Relaxed structures from a DFT study of the reaction C3H8(g) → CH(CH3)2* + H* (dissociative adsorption; CH(CH3)2 goes to the Si atom and H to the C atom) at an atom of a step's edge and a top atom bonded to it (bare Si and bare C) on otherwise H-covered 4H-SiC(000-1) with bilayer steps

They can include metastable forms and reference structures, such as a clean host or a free molecule. Learned potentials proposed many of the starting structures, and made any amorphous part.

A slab (C83H78Si80), relaxed in r2SCAN+rVV10 with the first 96 atoms held:
241
Lattice="12.2996 0 0 0 21.3035 0 0 0 25" pbc="T T F"
H 0 0 6
H 3.075 0 6
H 6.15 0 6
H 9.225 0 6
H 1.537 2.663 6
H 4.612 2.663 6
H 7.687 2.663 6
H 10.762 2.663 6
H 0 5.326 6
H 3.075 5.326 6
H 6.15 5.326 6
H 9.225 5.326 6
H 1.537 7.989 6
H 4.612 7.989 6
H 7.687 7.989 6
H 10.762 7.989 6
H 0 10.652 6
H 3.075 10.652 6
H 6.15 10.652 6
H 9.225 10.652 6
H 1.537 13.315 6
H 4.612 13.315 6
H 7.687 13.315 6
H 10.762 13.315 6
H 0 15.978 6
H 3.075 15.978 6
H 6.15 15.978 6
H 9.225 15.978 6
H 1.537 18.641 6
H 4.612 18.641 6
H 7.687 18.641 6
H 10.762 18.641 6
Si 0 0 7.49
Si 3.075 0 7.49
Si 6.15 0 7.49
Si 9.225 0 7.49
Si 1.537 2.663 7.49
Si 4.612 2.663 7.49
Si 7.687 2.663 7.49
Si 10.762 2.663 7.49
Si 0 5.326 7.49
Si 3.075 5.326 7.49
Si 6.15 5.326 7.49
Si 9.225 5.326 7.49
Si 1.537 7.989 7.49
Si 4.612 7.989 7.49
Si 7.687 7.989 7.49
Si 10.762 7.989 7.49
Si 0 10.652 7.49
Si 3.075 10.652 7.49
Si 6.15 10.652 7.49
Si 9.225 10.652 7.49
Si 1.537 13.315 7.49
Si 4.612 13.315 7.49
Si 7.687 13.315 7.49
Si 10.762 13.315 7.49
Si 0 15.978 7.49
Si 3.075 15.978 7.49
Si 6.15 15.978 7.49
Si 9.225 15.978 7.49
Si 1.537 18.641 7.49
Si 4.612 18.641 7.49
Si 7.687 18.641 7.49
Si 10.762 18.641 7.49
C 0 1.775 8.117
C 3.075 1.775 8.117
C 6.15 1.775 8.117
C 9.225 1.775 8.117
C 1.537 4.438 8.117
C 4.612 4.438 8.117
C 7.687 4.438 8.117
C 10.762 4.438 8.117
C 0 7.101 8.117
C 3.075 7.101 8.117
C 6.15 7.101 8.117
C 9.225 7.101 8.117
C 1.537 9.764 8.117
C 4.612 9.764 8.117
C 7.687 9.764 8.117
C 10.762 9.764 8.117
C 0 12.427 8.117
C 3.075 12.427 8.117
C 6.15 12.427 8.117
C 9.225 12.427 8.117
C 1.537 15.09 8.117
C 4.612 15.09 8.117
C 7.687 15.09 8.117
C 10.762 15.09 8.117
C 0 17.753 8.117
C 3.075 17.753 8.117
C 6.15 17.753 8.117
C 9.225 17.753 8.117
C 1.537 20.416 8.117
C 4.612 20.416 8.117
C 7.687 20.416 8.117
C 10.762 20.416 8.117
Si 0 1.778 10.002
Si 3.075 1.779 10.002
Si 6.149 1.777 10
Si 9.225 1.777 10.002
Si 1.537 4.442 9.999
Si 4.611 4.441 9.998
Si 7.688 4.437 9.999
Si 10.763 4.44 9.998
Si 0.002 7.104 10
Si 3.07 7.11 10.001
Si 6.151 7.095 9.999
Si 9.229 7.101 9.997
Si 1.538 9.759 10
Si 4.586 9.772 10.004
Si 7.706 9.764 9.991
Si 10.769 9.761 9.999
Si 0.004 12.421 9.999
Si 3.078 12.422 10.003
Si 6.139 12.423 10
Si 9.228 12.424 9.997
Si 1.539 15.088 10.009
Si 4.612 15.088 10.009
Si 7.686 15.088 10.008
Si 10.764 15.088 10.008
Si 0.001 17.746 10.015
Si 3.075 17.746 10.015
Si 6.15 17.746 10.014
Si 9.225 17.746 10.014
Si 1.538 20.422 9.986
Si 4.612 20.421 9.986
Si 7.687 20.421 9.986
Si 10.762 20.421 9.986
C 1.538 0.889 10.591
C 4.612 0.889 10.591
C 7.687 0.889 10.591
C 10.762 0.888 10.591
C 0 3.554 10.591
C 3.075 3.555 10.592
C 6.148 3.553 10.589
C 9.225 3.554 10.592
C 1.537 6.214 10.583
C 4.613 6.219 10.585
C 7.689 6.216 10.583
C 10.763 6.215 10.583
C -0.001 8.872 10.632
C 3.064 8.87 10.626
C 6.158 8.87 10.625
C 9.229 8.871 10.631
C 1.538 11.532 10.63
C 4.609 11.544 10.642
C 7.688 11.534 10.628
C 10.763 11.532 10.629
C 0 14.194 10.629
C 3.075 14.196 10.629
C 6.15 14.195 10.628
C 9.225 14.194 10.629
C 0 19.537 10.567
C 3.075 19.536 10.567
C 6.15 19.536 10.568
C 9.225 19.536 10.567
C 1.537 16.866 10.664
C 4.613 16.866 10.664
C 7.688 16.866 10.664
C 10.763 16.866 10.664
H 1.537 0.883 11.692
H 4.613 0.883 11.692
H 7.686 0.883 11.692
H 10.762 0.883 11.692
H 6.141 3.546 11.689
H 0 3.558 11.693
H 3.076 3.559 11.694
H 9.226 3.557 11.694
H 1.538 6.204 11.682
H 4.608 6.208 11.686
H 7.701 6.201 11.683
H 10.764 6.2 11.682
H 0 19.583 11.661
H 3.075 19.583 11.661
H 6.15 19.583 11.661
H 9.225 19.583 11.661
Si 6.088 9.182 12.432
Si 0.011 8.865 12.514
Si 3.111 8.886 12.53
Si 9.23 8.865 12.507
Si 1.541 11.508 12.522
Si 7.695 11.545 12.513
Si 10.77 11.513 12.519
Si 0.003 14.169 12.517
Si 3.078 14.164 12.518
Si 6.148 14.169 12.516
Si 9.227 14.176 12.516
Si 4.607 11.478 12.573
Si 1.539 16.838 12.565
Si 4.613 16.839 12.565
Si 7.688 16.84 12.565
Si 10.764 16.841 12.565
H 3.073 7.467 13.014
H 9.213 7.466 13.041
H 12.294 7.461 13.034
C 1.543 9.731 13.118
C 7.688 9.729 13.121
C 10.762 9.731 13.12
C 0.002 12.394 13.116
C 3.071 12.392 13.125
C 6.155 12.396 13.121
C 9.235 12.396 13.119
C 1.54 15.045 13.115
C 4.613 15.046 13.115
C 7.688 15.047 13.114
C 10.765 15.048 13.115
C 4.603 9.724 13.157
C 0.002 17.597 13.314
C 3.076 17.597 13.314
C 6.15 17.597 13.314
C 9.225 17.598 13.314
H 0.004 18.687 13.303
H 3.076 18.687 13.303
H 6.15 18.688 13.303
H 9.225 18.688 13.303
H 7.074 4.6 13.424
H 6.449 7.011 13.381
H 5.133 6.061 14.038
H 1.556 9.738 14.217
H 10.765 9.735 14.219
H 7.63 9.76 14.215
H 0.003 12.401 14.217
H 3.059 12.393 14.225
H 6.169 12.402 14.221
H 9.228 12.404 14.219
H 1.539 15.033 14.216
H 4.613 15.033 14.216
H 7.687 15.035 14.215
H 10.764 15.037 14.216
C 7.101 5.206 14.333
C 6.154 6.394 14.252
H 0.001 17.295 14.37
H 3.076 17.295 14.37
H 6.15 17.295 14.37
H 9.225 17.296 14.37
H 8.13 5.54 14.484
H 6.831 4.56 15.172
H 5.523 8.127 15.392
C 6.169 7.254 15.504
H 7.183 7.601 15.72
H 5.826 6.677 16.365

A slab (C83H78Si80), relaxed in r2SCAN+rVV10 with the first 96 atoms held:
241
Lattice="12.2996 0 0 0 21.3035 0 0 0 25" pbc="T T F"
H 0 0 6
H 3.075 0 6
H 6.15 0 6
H 9.225 0 6
H 1.537 2.663 6
H 4.612 2.663 6
H 7.687 2.663 6
H 10.762 2.663 6
H 0 5.326 6
H 3.075 5.326 6
H 6.15 5.326 6
H 9.225 5.326 6
H 1.537 7.989 6
H 4.612 7.989 6
H 7.687 7.989 6
H 10.762 7.989 6
H 0 10.652 6
H 3.075 10.652 6
H 6.15 10.652 6
H 9.225 10.652 6
H 1.537 13.315 6
H 4.612 13.315 6
H 7.687 13.315 6
H 10.762 13.315 6
H 0 15.978 6
H 3.075 15.978 6
H 6.15 15.978 6
H 9.225 15.978 6
H 1.537 18.641 6
H 4.612 18.641 6
H 7.687 18.641 6
H 10.762 18.641 6
Si 0 0 7.49
Si 3.075 0 7.49
Si 6.15 0 7.49
Si 9.225 0 7.49
Si 1.537 2.663 7.49
Si 4.612 2.663 7.49
Si 7.687 2.663 7.49
Si 10.762 2.663 7.49
Si 0 5.326 7.49
Si 3.075 5.326 7.49
Si 6.15 5.326 7.49
Si 9.225 5.326 7.49
Si 1.537 7.989 7.49
Si 4.612 7.989 7.49
Si 7.687 7.989 7.49
Si 10.762 7.989 7.49
Si 0 10.652 7.49
Si 3.075 10.652 7.49
Si 6.15 10.652 7.49
Si 9.225 10.652 7.49
Si 1.537 13.315 7.49
Si 4.612 13.315 7.49
Si 7.687 13.315 7.49
Si 10.762 13.315 7.49
Si 0 15.978 7.49
Si 3.075 15.978 7.49
Si 6.15 15.978 7.49
Si 9.225 15.978 7.49
Si 1.537 18.641 7.49
Si 4.612 18.641 7.49
Si 7.687 18.641 7.49
Si 10.762 18.641 7.49
C 0 1.775 8.117
C 3.075 1.775 8.117
C 6.15 1.775 8.117
C 9.225 1.775 8.117
C 1.537 4.438 8.117
C 4.612 4.438 8.117
C 7.687 4.438 8.117
C 10.762 4.438 8.117
C 0 7.101 8.117
C 3.075 7.101 8.117
C 6.15 7.101 8.117
C 9.225 7.101 8.117
C 1.537 9.764 8.117
C 4.612 9.764 8.117
C 7.687 9.764 8.117
C 10.762 9.764 8.117
C 0 12.427 8.117
C 3.075 12.427 8.117
C 6.15 12.427 8.117
C 9.225 12.427 8.117
C 1.537 15.09 8.117
C 4.612 15.09 8.117
C 7.687 15.09 8.117
C 10.762 15.09 8.117
C 0 17.753 8.117
C 3.075 17.753 8.117
C 6.15 17.753 8.117
C 9.225 17.753 8.117
C 1.537 20.416 8.117
C 4.612 20.416 8.117
C 7.687 20.416 8.117
C 10.762 20.416 8.117
Si 0 1.778 10.002
Si 3.075 1.779 10.002
Si 6.15 1.778 10.002
Si 9.225 1.778 10.002
Si 1.537 4.442 9.999
Si 4.611 4.442 9.999
Si 7.688 4.438 9.999
Si 10.763 4.44 9.998
Si 0.002 7.104 10
Si 3.07 7.11 9.999
Si 6.151 7.095 9.999
Si 9.228 7.101 9.998
Si 1.538 9.759 10
Si 4.586 9.772 10.004
Si 7.707 9.764 9.99
Si 10.769 9.761 9.999
Si 0.004 12.421 9.999
Si 3.078 12.422 10.003
Si 6.139 12.423 10
Si 9.229 12.424 9.997
Si 1.539 15.088 10.009
Si 4.612 15.088 10.009
Si 7.686 15.088 10.008
Si 10.764 15.088 10.008
Si 0.001 17.746 10.015
Si 3.075 17.745 10.015
Si 6.15 17.746 10.015
Si 9.225 17.746 10.014
Si 1.538 20.422 9.986
Si 4.612 20.421 9.986
Si 7.687 20.421 9.986
Si 10.762 20.421 9.986
C 1.538 0.889 10.591
C 4.612 0.889 10.591
C 7.687 0.889 10.59
C 10.762 0.888 10.59
C 0 3.554 10.591
C 3.075 3.555 10.592
C 6.149 3.554 10.591
C 9.225 3.554 10.592
C 1.537 6.214 10.583
C 4.611 6.22 10.583
C 7.688 6.216 10.586
C 10.763 6.214 10.582
C -0.001 8.872 10.632
C 3.064 8.87 10.625
C 6.159 8.87 10.624
C 9.229 8.872 10.63
C 1.538 11.532 10.63
C 4.609 11.544 10.642
C 7.688 11.533 10.629
C 10.763 11.532 10.63
C 0.001 14.193 10.629
C 3.075 14.196 10.63
C 6.151 14.195 10.628
C 9.226 14.194 10.629
C 0 19.536 10.567
C 3.075 19.536 10.567
C 6.15 19.536 10.567
C 9.225 19.536 10.567
C 1.538 16.866 10.664
C 4.613 16.866 10.664
C 7.688 16.866 10.664
C 10.763 16.866 10.664
H 1.538 0.883 11.692
H 4.613 0.883 11.692
H 7.687 0.883 11.692
H 10.762 0.883 11.692
H 0 3.558 11.693
H 3.074 3.558 11.693
H 6.151 3.553 11.692
H 9.225 3.557 11.693
H 1.54 6.204 11.682
H 4.599 6.208 11.682
H 7.693 6.201 11.686
H 10.764 6.199 11.682
H 0 19.583 11.661
H 3.075 19.583 11.661
H 6.15 19.583 11.661
H 9.225 19.583 11.661
Si 6.089 9.186 12.429
Si 0.011 8.865 12.514
Si 3.112 8.886 12.529
Si 9.232 8.862 12.506
Si 1.542 11.508 12.522
Si 7.696 11.543 12.514
Si 10.771 11.512 12.52
Si 0.003 14.169 12.517
Si 3.078 14.164 12.518
Si 6.148 14.169 12.516
Si 9.228 14.176 12.516
Si 4.608 11.479 12.572
Si 1.54 16.837 12.565
Si 4.613 16.838 12.565
Si 7.688 16.84 12.565
Si 10.764 16.84 12.565
H 3.079 7.467 13.013
H 9.225 7.463 13.035
H 12.295 7.461 13.034
C 1.543 9.73 13.118
C 7.689 9.726 13.122
C 10.763 9.731 13.12
C 0.003 12.393 13.116
C 3.072 12.392 13.126
C 6.156 12.396 13.121
C 9.235 12.396 13.12
C 1.54 15.044 13.115
C 4.613 15.046 13.115
C 7.688 15.046 13.114
C 10.765 15.047 13.116
C 4.604 9.725 13.154
C 0.002 17.597 13.314
C 3.076 17.597 13.314
C 6.15 17.597 13.313
C 9.226 17.598 13.313
H 0.004 18.687 13.3
H 3.076 18.687 13.3
H 6.15 18.688 13.299
H 9.226 18.688 13.3
H 6.021 6.969 13.436
H 5.868 5.227 13.621
C 6.205 6.133 14.13
H 1.557 9.738 14.217
H 10.764 9.734 14.219
H 7.631 9.752 14.216
H 0.004 12.4 14.217
H 3.06 12.393 14.226
H 6.169 12.402 14.221
H 9.229 12.403 14.22
H 1.539 15.032 14.216
H 4.614 15.033 14.216
H 7.688 15.035 14.215
H 10.765 15.036 14.216
H 7.286 6.07 14.275
H 0.001 17.298 14.371
H 3.076 17.298 14.371
H 6.15 17.299 14.37
H 9.226 17.299 14.37
H 4.4 6.453 15.246
C 5.474 6.374 15.441
H 5.742 8.517 15.541
H 5.609 5.503 16.091
C 5.956 7.634 16.149
H 7.034 7.591 16.329
H 5.461 7.765 17.113
